Relaxed point defects in ZnSnIn2N4 (I-42m)

Each is one defect in a periodic cell, named by the atoms that it adds and removes. Nearby atoms may have rearranged, and its site needn't be the most stable one. Unless it was free, the lattice is the bulk crystal's, which may come from another functional.

Zn in place of one Sn atom (In16N32Sn7Zn9, charge -1, atomic moments summing to 0.8 μB), loosely relaxed in r2SCAN+rVV10:
64
Lattice="-9.72 0 0 0 -9.72 0 -4.86 -4.86 9.7639" pbc="T T T"
Zn -9.72 -9.721 0.011
N -6.069 -6.066 1.149
N -1.2 -6.079 1.149
N -8.524 -3.641 1.149
N -3.652 -3.649 1.15
N -6.078 -1.194 1.147
N -8.507 -8.504 1.15
N -3.641 -8.519 1.15
N -1.216 -1.213 1.152
In -4.855 -7.297 2.434
In -7.299 -4.855 2.435
In -2.422 -4.865 2.433
In -4.865 -2.419 2.434
In -7.333 -9.739 2.481
In -2.386 -9.7 2.483
In -9.739 -7.334 2.482
In -9.699 -2.385 2.482
N -3.64 -10.942 3.73
N -6.081 -8.494 3.727
N -8.497 -6.08 3.73
N -3.637 -6.082 3.73
N -10.945 -3.639 3.727
N -6.082 -3.637 3.728
N -8.514 -10.924 3.771
N -10.927 -8.511 3.773
Zn -12.115 -12.115 4.885
Zn -7.323 -12.12 4.859
Zn -9.72 -9.717 4.851
Sn -4.862 -9.719 4.88
Zn -12.121 -7.323 4.862
Zn -7.323 -7.322 4.887
Sn -9.723 -4.861 4.879
Sn -4.86 -4.859 4.869
N -10.925 -10.916 5.998
N -6.077 -10.943 6.03
N -8.522 -8.513 6
N -3.651 -8.495 6.033
N -10.948 -6.071 6.032
N -6.087 -6.083 6.028
N -8.499 -3.645 6.03
N -3.635 -3.632 6.026
In -9.729 -12.11 7.276
In -4.859 -12.14 7.32
In -12.116 -9.726 7.28
In -7.328 -9.71 7.277
In -9.714 -7.323 7.28
In -4.864 -7.298 7.324
In -12.142 -4.855 7.324
In -7.3 -4.86 7.32
N -10.918 -13.357 8.607
N -6.065 -13.375 8.609
N -13.364 -10.918 8.606
N -8.507 -10.932 8.608
N -10.934 -8.506 8.611
N -6.082 -8.522 8.608
N -13.376 -6.064 8.608
N -8.521 -6.075 8.606
Sn -7.288 -12.152 9.76
Sn -12.151 -12.148 9.761
Zn -9.718 -9.719 9.75
Zn -4.861 -9.72 9.759
Sn -12.153 -7.287 9.763
Sn -7.291 -7.288 9.761
Zn -9.718 -4.857 9.759

Zn in place of one In atom (In15N32Sn8Zn9, charge -1), loosely relaxed in r2SCAN+rVV10:
64
Lattice="-9.72 0 0 0 -9.72 0 -4.86 -4.86 9.7639" pbc="T T T"
Zn -9.711 -9.689 0.03
Zn -4.866 -9.707 0.005
Sn -7.337 -7.296 0.028
Sn -2.382 -7.283 0.03
Zn -9.728 -4.889 0.029
Zn -4.853 -4.874 0.006
Sn -7.294 -2.428 0.005
Sn -2.427 -2.431 0.007
N -3.642 -8.508 1.143
N -6.08 -6.07 1.144
N -8.58 -8.45 1.2
N -1.14 -6.128 1.204
N -3.639 -3.661 1.16
N -8.512 -3.646 1.152
N -6.084 -1.197 1.158
N -1.21 -1.211 1.153
In -7.335 -9.679 2.428
In -2.39 -9.678 2.448
Zn -9.717 -7.289 2.444
In -4.86 -7.289 2.427
In -7.331 -4.9 2.449
In -2.387 -4.902 2.429
In -9.72 -2.429 2.45
In -4.86 -2.429 2.437
N -8.501 -10.931 3.735
N -3.629 -10.93 3.719
N -6.081 -8.497 3.723
N -10.889 -8.432 3.676
N -8.554 -6.145 3.679
N -3.642 -6.082 3.727
N -10.94 -3.648 3.733
N -6.093 -3.647 3.718
Sn -9.729 -9.673 4.846
Zn -12.123 -7.297 4.849
Sn -9.713 -4.905 4.848
Sn -4.859 -9.716 4.868
Zn -7.317 -7.281 4.852
Sn -4.862 -4.861 4.868
Zn -12.137 -2.425 4.869
Zn -7.303 -2.433 4.872
N -10.927 -10.922 6.02
N -6.081 -10.939 6.021
N -8.498 -8.496 6.039
N -3.637 -8.497 6.024
N -10.945 -6.081 6.04
N -6.086 -6.081 6.024
N -8.515 -3.656 6.022
N -3.64 -3.637 6.019
In -9.721 -12.15 7.321
In -4.86 -12.15 7.313
In -12.146 -9.72 7.319
In -7.291 -9.723 7.321
In -9.722 -7.291 7.327
In -4.861 -7.29 7.32
In -12.15 -4.854 7.321
In -7.295 -4.858 7.321
N -10.946 -13.357 8.622
N -6.066 -13.375 8.603
N -13.373 -10.925 8.6
N -8.492 -10.944 8.621
N -10.927 -8.513 8.623
N -6.065 -8.517 8.62
N -13.374 -6.063 8.616
N -8.513 -6.069 8.62

Sn in place of one N atom (In16N31Sn9Zn8, charge +1), loosely relaxed in r2SCAN+rVV10:
64
Lattice="-9.72 0 0 0 -9.72 0 -4.86 -4.86 9.7639" pbc="T T T"
Zn -4.807 -9.711 0.003
Sn -7.211 -2.405 0.09
Sn -8.57 -9.059 0.797
N -1.231 -6.01 1.093
N -3.633 -8.474 1.155
N -6.014 -6.006 1.16
N -3.699 -3.743 1.182
N -8.491 -3.617 1.17
N -1.418 -1.363 1.211
N -5.883 -1.277 1.202
In -7.289 -4.864 2.449
In -2.491 -9.713 2.485
In -9.9 -7.258 2.465
In -4.862 -7.28 2.45
In -2.438 -4.868 2.453
In -4.766 -2.499 2.535
In -9.713 -2.41 2.454
In -7.043 -9.934 2.705
N -8.526 -6.135 3.678
N -3.63 -6.084 3.744
N -10.966 -3.627 3.714
N -8.491 -11.029 3.844
N -3.63 -10.926 3.817
N -11.005 -8.503 3.788
N -5.994 -8.486 3.818
N -6.059 -3.679 3.761
Sn -9.757 -4.874 4.823
Zn -12.126 -12.146 4.919
Sn -9.7 -9.7 4.868
Zn -7.275 -7.29 4.867
Zn -2.444 -7.249 4.911
Sn -4.827 -4.874 4.917
Zn -7.22 -2.477 4.921
Sn -4.778 -9.674 4.997
N -8.512 -3.672 5.916
N -10.933 -10.895 6.017
N -6.043 -10.934 6.047
N -8.489 -8.472 6.013
N -10.948 -6.062 6.035
N -6.062 -6.088 6.048
N -3.621 -8.369 6.121
N -3.622 -3.641 6.069
In -9.613 -12.095 7.189
In -7.411 -4.903 7.194
In -7.248 -9.68 7.281
In -12.099 -9.637 7.291
In -9.72 -7.279 7.296
In -12.072 -4.794 7.345
In -4.824 -12.136 7.354
In -4.852 -7.202 7.42
N -10.715 -13.331 8.503
N -6.272 -13.294 8.454
N -13.321 -10.83 8.545
N -8.523 -10.842 8.555
N -6.041 -8.499 8.625
N -10.923 -8.449 8.621
N -8.497 -6.097 8.609
N -13.347 -5.858 8.839
Zn -5.742 -5.06 9.544
Sn -11.928 -12.003 9.58
Sn -7.362 -12.069 9.734
Zn -9.73 -9.691 9.733
Zn -14.525 -9.697 9.753
Sn -7.41 -7.439 9.751

Sn in place of one N atom (In16N31Sn9Zn8, charge +3), loosely relaxed in r2SCAN+rVV10:
64
Lattice="-9.72 0 0 0 -9.72 0 -4.86 -4.86 9.7639" pbc="T T T"
Sn -7.255 -2.504 0.036
Sn -8.162 -9.407 0.771
N -3.648 -8.478 1.126
N -1.181 -6.075 1.129
N -6.031 -6.009 1.136
N -3.729 -3.671 1.187
N -8.518 -3.644 1.164
N -1.368 -1.327 1.185
N -6.213 -1.02 1.159
In -2.48 -9.698 2.431
In -4.876 -7.289 2.414
In -7.276 -4.855 2.438
In -2.449 -4.865 2.44
In -9.737 -2.428 2.441
In -9.809 -7.231 2.531
In -4.837 -2.401 2.479
In -7.091 -10.028 3.144
N -10.974 -8.508 3.724
N -8.472 -6.102 3.71
N -3.657 -6.086 3.71
N -10.964 -3.642 3.705
N -6.078 -3.621 3.722
N -3.636 -10.901 3.756
N -5.979 -8.449 3.849
N -8.614 -11.12 3.959
Sn -9.732 -4.847 4.836
Sn -9.78 -9.701 4.919
Zn -7.273 -7.254 4.917
Zn -2.434 -7.223 4.859
Sn -4.843 -4.852 4.867
Zn -12.142 -2.43 4.868
Sn -4.711 -9.655 5.002
Zn -7.239 -2.544 4.992
N -10.995 -10.916 6.038
N -6.041 -10.908 6.001
N -8.502 -8.482 6.002
N -10.933 -6.068 5.997
N -8.513 -3.688 6.004
N -3.637 -3.626 6.014
N -3.569 -8.355 6.11
N -6.061 -6.045 6.05
In -9.642 -12.083 7.221
In -4.826 -12.133 7.305
In -7.252 -9.682 7.275
In -12.112 -9.649 7.322
In -9.718 -7.262 7.282
In -7.372 -4.891 7.271
In -12.076 -4.786 7.256
In -4.865 -7.221 7.363
N -10.802 -13.309 8.495
N -6.142 -13.314 8.542
N -8.488 -10.861 8.567
N -13.38 -10.83 8.551
N -10.886 -8.469 8.621
N -6.055 -8.481 8.615
N -8.539 -6.077 8.628
N -13.313 -5.897 8.767
Zn -5.56 -5.114 9.519
Sn -12.011 -11.978 9.586
Zn -9.681 -14.507 9.714
Sn -7.327 -12.092 9.742
Zn -9.698 -9.714 9.739
Sn -7.405 -7.395 9.743
Zn -4.854 -9.7 9.752

Sn in place of one N atom (In16N31Sn9Zn8, charge +5), loosely relaxed in r2SCAN+rVV10:
64
Lattice="-9.72 0 0 0 -9.72 0 -4.86 -4.86 9.7639" pbc="T T T"
Sn -9.406 -7.639 0.326
N -1.143 -6.221 1.111
N -8.516 -3.638 1.141
N -6.093 -1.197 1.128
N -3.725 -8.53 1.162
N -5.954 -5.967 1.234
N -3.636 -3.672 1.166
N -1.273 -1.258 1.16
In -2.481 -9.747 2.417
In -7.32 -4.83 2.446
In -4.864 -2.451 2.436
In -9.728 -2.437 2.434
In -4.834 -7.294 2.517
In -2.439 -4.82 2.481
In -7.18 -9.845 2.572
In -9.981 -7.114 3.006
N -3.662 -10.955 3.713
N -8.537 -10.945 3.724
N -6.112 -8.465 3.74
N -3.591 -6.091 3.741
N -10.918 -3.634 3.73
N -6.082 -3.646 3.711
N -11.072 -8.606 3.829
N -8.463 -6.011 3.812
Sn -4.852 -9.715 4.849
Sn -4.866 -4.873 4.845
Zn -7.253 -2.434 4.835
Zn -2.445 -2.429 4.836
Sn -9.737 -9.761 4.918
Zn -7.292 -7.288 4.925
Zn -2.493 -7.273 4.97
Sn -9.703 -4.765 4.955
N -10.986 -10.977 6.037
N -6.119 -10.894 5.979
N -8.532 -8.494 6.011
N -3.667 -8.517 6.034
N -10.925 -6.062 6.013
N -6.065 -6.074 6.028
N -3.625 -3.659 5.975
N -8.395 -3.615 6.038
In -4.867 -12.132 7.091
In -9.646 -12.133 7.2
In -12.144 -9.682 7.267
In -7.304 -9.697 7.286
In -9.731 -7.284 7.305
In -4.886 -7.328 7.276
In -12.16 -4.85 7.277
In -7.278 -4.901 7.307
N -10.808 -13.436 8.528
N -8.585 -10.873 8.578
N -10.954 -8.52 8.603
N -6.086 -8.523 8.599
N -13.349 -6.093 8.555
N -8.495 -6.074 8.602
N -6.007 -13.257 8.697
N -13.37 -11.066 8.69
Zn -5.079 -5.334 9.539
Sn -11.607 -11.925 9.555
Zn -9.684 -9.602 9.748
Sn -7.335 -7.34 9.742
Sn -7.517 -12.126 9.758
Zn -4.862 -9.563 9.752
Sn -12.153 -7.297 9.753
Zn -9.696 -4.926 9.757

Sn in place of one N atom (In16N31Sn9Zn8, charge -1), loosely relaxed in r2SCAN+rVV10:
64
Lattice="-9.72 0 0 0 -9.72 0 -4.86 -4.86 9.7639" pbc="T T T"
Sn -8.791 -8.699 1.076
N -3.65 -8.484 1.141
N -1.291 -5.948 1.144
N -3.712 -3.668 1.136
N -8.507 -3.629 1.139
N -1.359 -1.337 1.104
N -5.999 -1.249 1.131
N -5.977 -5.954 1.158
In -2.41 -9.7 2.401
In -4.865 -7.273 2.44
In -7.3 -4.849 2.439
In -2.499 -4.794 2.449
In -4.835 -2.454 2.445
In -9.731 -2.398 2.399
In -7.114 -9.871 2.634
In -9.911 -7.063 2.674
N -3.612 -10.946 3.702
N -3.663 -6.044 3.742
N -10.977 -3.585 3.706
N -6.075 -3.631 3.735
N -8.511 -11.028 3.808
N -11.071 -8.483 3.833
N -6.004 -8.486 3.804
N -8.51 -5.954 3.831
Sn -9.734 -9.707 4.836
Zn -7.305 -7.275 4.849
Zn -12.154 -12.124 4.896
Sn -4.784 -9.745 4.893
Zn -2.494 -7.222 4.924
Sn -4.868 -4.835 4.906
Sn -9.772 -4.741 4.91
Zn -7.252 -2.455 4.91
N -10.936 -10.913 6.016
N -6.045 -10.944 6.02
N -8.512 -8.489 5.99
N -3.632 -8.485 6.007
N -6.104 -6.07 6.013
N -10.973 -6.01 6.024
N -8.506 -3.586 6.016
N -3.643 -3.614 6.049
In -4.92 -7.367 7.233
In -7.377 -4.872 7.248
In -9.669 -12.08 7.281
In -7.293 -9.728 7.258
In -12.115 -9.647 7.27
In -9.75 -7.267 7.252
In -4.841 -12.131 7.366
In -12.163 -4.813 7.372
N -6.183 -13.364 8.504
N -10.823 -13.323 8.537
N -13.344 -10.808 8.54
N -13.377 -6.201 8.468
N -8.488 -10.89 8.597
N -10.907 -8.475 8.587
N -6.105 -8.527 8.578
N -8.549 -6.079 8.569
Zn -5.199 -5.245 9.39
Zn -9.713 -14.558 9.743
Sn -11.991 -11.979 9.66
Zn -9.703 -9.679 9.714
Zn -4.862 -9.698 9.748
Sn -7.404 -7.375 9.703
Sn -12.145 -7.275 9.747
Sn -7.281 -12.122 9.762

Sn in place of one N atom (In16N31Sn9Zn8, charge +2, atomic moments summing to 0.7 μB), loosely relaxed in r2SCAN+rVV10:
64
Lattice="-9.72 0 0 0 -9.72 0 -4.86 -4.86 9.7639" pbc="T T T"
Sn -7.213 -2.43 0.077
Sn -8.53 -9.152 0.712
N -3.63 -8.476 1.149
N -1.188 -6.048 1.11
N -6.033 -6.017 1.152
N -3.708 -3.74 1.191
N -8.492 -3.623 1.168
N -1.422 -1.364 1.219
N -5.946 -1.225 1.199
In -4.868 -7.283 2.437
In -2.496 -9.707 2.488
In -9.85 -7.24 2.514
In -7.279 -4.853 2.452
In -2.43 -4.878 2.453
In -4.779 -2.476 2.525
In -9.718 -2.42 2.45
In -7.068 -9.962 2.782
N -8.495 -6.117 3.703
N -3.633 -6.092 3.731
N -10.963 -3.631 3.712
N -3.634 -10.92 3.812
N -10.976 -8.511 3.766
N -6.008 -8.479 3.809
N -6.058 -3.664 3.758
N -8.514 -11.048 3.861
Sn -9.747 -4.859 4.833
Zn -12.128 -12.146 4.91
Sn -9.705 -9.708 4.887
Zn -7.266 -7.284 4.891
Zn -2.438 -7.247 4.895
Sn -4.823 -4.872 4.901
Zn -7.222 -2.484 4.935
Sn -4.779 -9.666 4.992
N -8.515 -3.66 5.946
N -10.943 -10.9 6.024
N -6.046 -10.927 6.038
N -8.485 -8.475 6.017
N -10.937 -6.067 6.023
N -3.618 -8.361 6.105
N -6.054 -6.076 6.051
N -3.619 -3.641 6.054
In -9.628 -12.09 7.215
In -7.398 -4.895 7.199
In -4.818 -12.13 7.327
In -7.246 -9.683 7.285
In -12.1 -9.624 7.282
In -9.711 -7.272 7.294
In -12.066 -4.797 7.316
In -4.853 -7.205 7.412
N -10.751 -13.326 8.52
N -6.229 -13.291 8.484
N -13.343 -10.808 8.526
N -8.512 -10.846 8.567
N -10.909 -8.454 8.618
N -6.043 -8.495 8.628
N -8.496 -6.084 8.617
N -13.323 -5.871 8.819
Zn -5.801 -5.085 9.542
Sn -11.97 -11.971 9.561
Sn -7.352 -12.067 9.745
Zn -9.729 -9.702 9.737
Zn -9.669 -14.556 9.76
Zn -14.531 -9.693 9.754
Sn -7.419 -7.444 9.751

Sn in place of one N atom (In16N31Sn9Zn8, charge +4, atomic moments summing to 0.7 μB), loosely relaxed in r2SCAN+rVV10:
64
Lattice="-9.72 0 0 0 -9.72 0 -4.86 -4.86 9.7639" pbc="T T T"
Zn -4.74 -9.696 0.01
Sn -7.252 -2.652 0.006
Sn -7.696 -9.473 0.396
N -3.647 -8.486 1.149
N -1.207 -6.065 1.125
N -6.16 -1.189 1.143
N -5.991 -5.901 1.222
N -8.537 -3.704 1.175
N -3.68 -3.642 1.183
N -1.289 -1.26 1.17
In -4.867 -7.283 2.432
In -2.445 -4.871 2.444
In -9.757 -2.455 2.428
In -2.435 -9.685 2.45
In -9.713 -7.185 2.46
In -4.8 -2.433 2.51
In -7.278 -4.79 2.554
In -7.099 -10.021 3.051
N -10.882 -8.482 3.679
N -3.658 -6.075 3.716
N -10.967 -3.647 3.714
N -3.618 -10.889 3.753
N -6.013 -8.456 3.817
N -8.464 -6.077 3.763
N -6.085 -3.561 3.797
N -8.614 -11.089 3.877
Zn -2.404 -7.235 4.81
Sn -9.767 -9.72 4.918
Zn -7.289 -7.275 4.93
Sn -4.86 -4.857 4.871
Sn -9.739 -4.841 4.857
Zn -2.425 -2.432 4.854
Zn -7.31 -12.216 5.035
Sn -4.759 -9.675 4.973
N -10.984 -10.96 6.044
N -6.072 -10.9 6.018
N -8.507 -8.507 6.016
N -3.586 -8.36 6.034
N -10.923 -6.088 5.997
N -6.08 -6.047 6.046
N -3.653 -3.612 6.002
N -8.594 -3.654 6.095
In -12.123 -9.634 7.227
In -12.135 -4.842 7.161
In -4.852 -12.132 7.284
In -7.302 -9.717 7.306
In -9.707 -7.275 7.286
In -4.896 -7.275 7.312
In -7.345 -4.866 7.282
In -9.775 -12.134 7.359
N -13.477 -10.722 8.484
N -6.096 -13.335 8.561
N -8.525 -10.938 8.602
N -10.861 -8.555 8.579
N -6.115 -8.459 8.598
N -8.545 -6.054 8.61
N -13.273 -6.033 8.684
N -11.157 -13.336 8.779
Zn -5.355 -5.089 9.531
Zn -4.96 -9.651 9.749
Sn -7.302 -12.129 9.755
Sn -12.198 -11.621 9.755
Zn -9.631 -9.693 9.751
Sn -7.378 -7.32 9.756

Sn in place of one Zn atom (In16N32Sn9Zn7, charge +2), relaxed in r2SCAN+rVV10:
64
Lattice="-9.72 0 0 0 -9.72 0 -4.86 -4.86 9.7639" pbc="T T T"
Sn -2.471 -7.251 0.022
Zn -4.86 -4.861 -0.001
Sn -7.253 -2.469 0.023
N -3.652 -8.515 1.146
N -1.207 -6.07 1.146
N -8.517 -3.65 1.147
N -6.071 -1.205 1.146
N -8.505 -8.504 1.158
N -6.07 -6.068 1.156
N -3.654 -3.652 1.156
N -1.218 -1.217 1.158
In -4.86 -7.286 2.448
In -7.287 -4.86 2.448
In -2.436 -4.862 2.448
In -4.862 -2.434 2.448
In -7.254 -9.742 2.482
In -2.469 -9.7 2.483
In -9.743 -7.252 2.482
In -9.7 -2.468 2.482
N -3.642 -10.951 3.737
N -8.504 -10.938 3.731
N -10.939 -8.503 3.729
N -6.08 -8.491 3.734
N -8.491 -6.08 3.737
N -3.637 -6.085 3.733
N -10.951 -3.643 3.734
N -6.085 -3.637 3.731
Sn -9.722 -9.721 4.886
Sn -4.862 -9.721 4.879
Zn -7.292 -7.293 4.885
Zn -2.431 -7.29 4.876
Sn -9.721 -4.861 4.879
Sn -4.861 -4.86 4.87
Zn -12.149 -2.431 4.883
Zn -7.29 -2.431 4.875
N -10.946 -10.942 6.027
N -6.093 -10.935 6.024
N -8.501 -8.497 6.028
N -3.634 -8.503 6.025
N -10.939 -6.088 6.026
N -6.078 -6.074 6.03
N -8.507 -3.629 6.024
N -3.647 -3.643 6.031
In -9.724 -12.146 7.312
In -4.843 -12.113 7.277
In -12.148 -9.721 7.312
In -7.295 -9.717 7.312
In -9.719 -7.294 7.312
In -4.883 -7.327 7.277
In -7.329 -4.879 7.277
In -12.114 -4.839 7.278
N -10.931 -13.378 8.616
N -6.081 -13.362 8.604
N -13.38 -10.93 8.613
N -8.517 -10.925 8.602
N -10.927 -8.515 8.605
N -6.064 -8.51 8.615
N -13.363 -6.079 8.603
N -8.512 -6.062 8.613
Sn -12.114 -12.112 9.736
Sn -7.329 -7.327 9.735
Zn -4.861 -9.721 9.762
Zn -9.721 -4.861 9.762
Sn -4.861 -4.861 9.76

Sn in place of one In atom (In15N32Sn9Zn8, charge +1), relaxed in r2SCAN+rVV10:
64
Lattice="-9.72 0 0 0 -9.72 0 -4.86 -4.86 9.7639" pbc="T T T"
N -3.652 -8.507 1.149
N -6.07 -6.069 1.148
N -3.646 -3.652 1.147
N -6.077 -1.204 1.148
N -8.538 -8.466 1.194
N -1.185 -6.112 1.194
N -8.514 -3.648 1.151
N -1.209 -1.208 1.152
In -2.443 -9.731 2.427
Sn -9.72 -7.289 2.439
In -4.861 -7.288 2.437
In -7.279 -4.849 2.426
In -9.72 -2.428 2.44
In -4.86 -2.429 2.439
In -7.279 -9.731 2.451
In -2.443 -4.847 2.451
N -8.498 -10.942 3.731
N -3.635 -10.935 3.732
N -10.898 -8.472 3.684
N -6.081 -8.497 3.726
N -8.542 -6.108 3.687
N -3.64 -6.082 3.727
N -10.941 -3.637 3.728
N -6.086 -3.645 3.729
Sn -9.703 -9.727 4.888
Sn -4.858 -9.715 4.88
Zn -7.28 -7.305 4.886
Zn -2.437 -7.274 4.882
Sn -9.738 -4.853 4.888
Sn -4.862 -4.864 4.879
Zn -7.287 -2.432 4.88
Zn -2.431 -2.429 4.88
N -10.941 -10.93 6.025
N -6.08 -10.937 6.024
N -8.502 -8.492 6.031
N -3.631 -8.492 6.022
N -10.942 -6.084 6.031
N -6.09 -6.084 6.023
N -8.501 -3.649 6.025
N -3.641 -3.641 6.023
In -9.721 -12.151 7.321
In -4.86 -12.15 7.309
In -12.151 -9.713 7.322
In -7.284 -9.718 7.318
In -9.721 -7.289 7.331
In -4.861 -7.29 7.322
In -12.156 -4.859 7.319
In -7.289 -4.865 7.323
N -10.939 -13.371 8.62
N -6.062 -13.37 8.611
N -13.378 -10.928 8.608
N -8.501 -10.929 8.616
N -10.932 -8.51 8.618
N -6.064 -8.52 8.621
N -13.378 -6.059 8.619
N -8.51 -6.068 8.616
Sn -7.296 -12.168 9.751
Sn -12.145 -12.131 9.751
Zn -14.567 -9.714 9.759
Zn -9.718 -9.718 9.759
Sn -12.155 -7.288 9.76
Sn -7.286 -7.29 9.76
Zn -9.721 -4.861 9.761
Zn -4.873 -4.865 9.761

In in place of one N atom (In17N31Sn8Zn8, charge +2), loosely relaxed in r2SCAN+rVV10:
64
Lattice="-9.72 0 0 0 -9.72 0 -4.86 -4.86 9.7639" pbc="T T T"
Zn -4.845 -9.678 0.013
Sn -7.242 -2.493 0.054
In -8.18 -9.315 0.656
N -3.646 -8.481 1.147
N -1.163 -6.092 1.125
N -6.021 -5.957 1.163
N -3.682 -3.689 1.19
N -8.519 -3.647 1.171
N -1.334 -1.295 1.176
N -6.083 -1.161 1.194
In -2.461 -9.693 2.449
In -4.885 -7.283 2.423
In -2.419 -4.888 2.435
In -9.729 -2.421 2.45
In -9.703 -7.265 2.465
In -7.273 -4.815 2.482
In -4.815 -2.432 2.489
In -7.151 -9.97 2.955
N -10.914 -8.5 3.705
N -8.465 -6.092 3.727
N -3.648 -6.081 3.707
N -10.96 -3.645 3.707
N -3.615 -10.915 3.763
N -6.002 -8.47 3.828
N -6.066 -3.614 3.771
N -8.575 -11.113 3.939
Zn -2.412 -7.233 4.83
Sn -9.738 -4.855 4.845
Sn -9.745 -9.721 4.914
Zn -7.27 -7.275 4.914
Sn -4.834 -4.862 4.882
Zn -12.133 -2.434 4.878
Sn -4.753 -9.684 4.969
Zn -7.256 -2.513 5.004
N -10.972 -10.929 6.047
N -6.053 -10.916 6.024
N -8.501 -8.485 6.02
N -3.585 -8.364 6.039
N -10.94 -6.068 6.012
N -8.556 -3.671 6.039
N -3.632 -3.627 6.029
N -6.065 -6.056 6.051
In -9.713 -12.124 7.305
In -4.827 -12.126 7.311
In -7.273 -9.703 7.293
In -12.1 -9.605 7.262
In -9.714 -7.262 7.294
In -4.862 -7.266 7.333
In -7.373 -4.886 7.262
In -12.102 -4.808 7.276
N -6.134 -13.332 8.539
N -13.424 -10.721 8.479
N -10.945 -13.309 8.643
N -8.5 -10.898 8.587
N -10.887 -8.479 8.618
N -6.087 -8.471 8.61
N -8.544 -6.057 8.632
N -13.337 -5.967 8.724
Zn -5.502 -5.175 9.443
Sn -12.126 -11.807 9.638
Zn -9.676 -9.696 9.743
Sn -7.313 -12.117 9.754
Zn -4.887 -9.662 9.755
Sn -7.405 -7.367 9.754

In in place of one N atom (In17N31Sn8Zn8, charge +4), loosely relaxed in r2SCAN+rVV10:
64
Lattice="-9.72 0 0 0 -9.72 0 -4.86 -4.86 9.7639" pbc="T T T"
Sn -2.598 -7.274 0.003
In -9.352 -7.752 0.392
N -1.157 -6.193 1.141
N -8.514 -3.648 1.14
N -6.107 -1.185 1.12
N -3.708 -8.529 1.161
N -5.945 -5.967 1.228
N -3.653 -3.66 1.169
N -1.274 -1.268 1.16
In -2.473 -9.747 2.423
In -7.314 -4.839 2.447
In -9.719 -2.44 2.434
In -4.885 -2.43 2.432
In -7.255 -9.75 2.478
In -4.825 -7.291 2.51
In -2.439 -4.825 2.465
In -9.976 -7.105 2.97
N -3.664 -10.955 3.712
N -8.521 -10.924 3.701
N -6.118 -8.467 3.723
N -3.598 -6.079 3.747
N -10.927 -3.627 3.729
N -6.084 -3.642 3.712
N -11.064 -8.593 3.832
N -8.469 -6.005 3.82
Sn -4.874 -9.723 4.839
Zn -7.254 -2.415 4.826
Zn -2.448 -2.424 4.847
Sn -9.727 -9.757 4.909
Zn -7.289 -7.287 4.919
Sn -4.865 -4.86 4.854
Zn -2.494 -7.271 4.965
Sn -9.711 -4.759 4.955
N -10.97 -10.969 6.032
N -6.11 -10.908 5.995
N -8.523 -8.496 6.016
N -3.671 -8.524 6.019
N -10.93 -6.058 6.018
N -6.067 -6.073 6.028
N -8.406 -3.603 6.032
N -3.631 -3.648 5.992
In -9.645 -12.123 7.222
In -4.861 -12.128 7.157
In -12.155 -9.696 7.27
In -7.298 -9.703 7.295
In -9.73 -7.283 7.302
In -4.89 -7.341 7.27
In -7.28 -4.886 7.306
In -12.16 -4.845 7.289
N -10.808 -13.422 8.532
N -13.355 -6.106 8.549
N -8.558 -10.884 8.595
N -10.948 -8.521 8.595
N -6.073 -8.535 8.613
N -8.494 -6.078 8.598
N -6.021 -13.304 8.682
N -13.347 -11.03 8.668
Zn -5.107 -5.34 9.511
Sn -11.663 -11.944 9.587
Zn -9.681 -9.616 9.746
Sn -12.153 -7.306 9.749
Sn -7.337 -7.349 9.742
Zn -14.57 -9.634 9.761
Zn -9.693 -4.917 9.754

In in place of one N atom (In17N31Sn8Zn8, charge +3, atomic moments summing to 0.7 μB), loosely relaxed in r2SCAN+rVV10:
64
Lattice="-9.72 0 0 0 -9.72 0 -4.86 -4.86 9.7639" pbc="T T T"
Zn -4.807 -9.69 0.017
Sn -7.268 -2.562 0.024
In -7.838 -9.357 0.467
N -1.188 -6.091 1.127
N -3.655 -8.49 1.151
N -5.986 -5.916 1.217
N -8.535 -3.678 1.173
N -3.673 -3.65 1.188
N -1.292 -1.265 1.175
N -6.154 -1.163 1.172
In -2.447 -9.693 2.449
In -9.68 -7.263 2.422
In -4.867 -7.289 2.446
In -2.428 -4.882 2.437
In -9.748 -2.443 2.445
In -7.288 -4.799 2.526
In -4.825 -2.425 2.491
In -7.136 -9.974 3.006
N -10.894 -8.488 3.683
N -8.471 -6.101 3.732
N -3.651 -6.072 3.717
N -10.962 -3.653 3.717
N -3.622 -10.907 3.754
N -6.003 -8.462 3.84
N -6.082 -3.585 3.784
N -8.601 -11.09 3.903
Zn -2.402 -7.235 4.813
Sn -9.739 -4.867 4.845
Sn -9.765 -9.718 4.918
Zn -7.287 -7.274 4.927
Sn -4.854 -4.856 4.876
Zn -2.423 -2.438 4.862
Sn -4.76 -9.692 4.975
Zn -7.289 -2.503 5.021
N -10.985 -10.946 6.048
N -6.064 -10.916 6.033
N -8.509 -8.5 6.023
N -3.591 -8.364 6.028
N -10.93 -6.085 6.01
N -6.081 -6.049 6.046
N -3.645 -3.62 6.015
N -8.579 -3.673 6.063
In -12.123 -9.612 7.236
In -12.128 -4.835 7.213
In -9.75 -12.141 7.323
In -4.844 -12.14 7.305
In -7.294 -9.715 7.306
In -9.712 -7.273 7.301
In -4.888 -7.273 7.316
In -7.358 -4.876 7.283
N -13.455 -10.731 8.494
N -6.115 -13.342 8.559
N -8.526 -10.928 8.596
N -10.886 -8.523 8.607
N -6.105 -8.468 8.605
N -8.551 -6.053 8.628
N -11.069 -13.319 8.719
N -13.32 -6.013 8.683
Zn -5.365 -5.119 9.501
Sn -12.099 -11.661 9.67
Zn -9.638 -9.676 9.75
Sn -7.312 -12.131 9.755
Zn -4.933 -9.66 9.761
Sn -7.377 -7.328 9.76
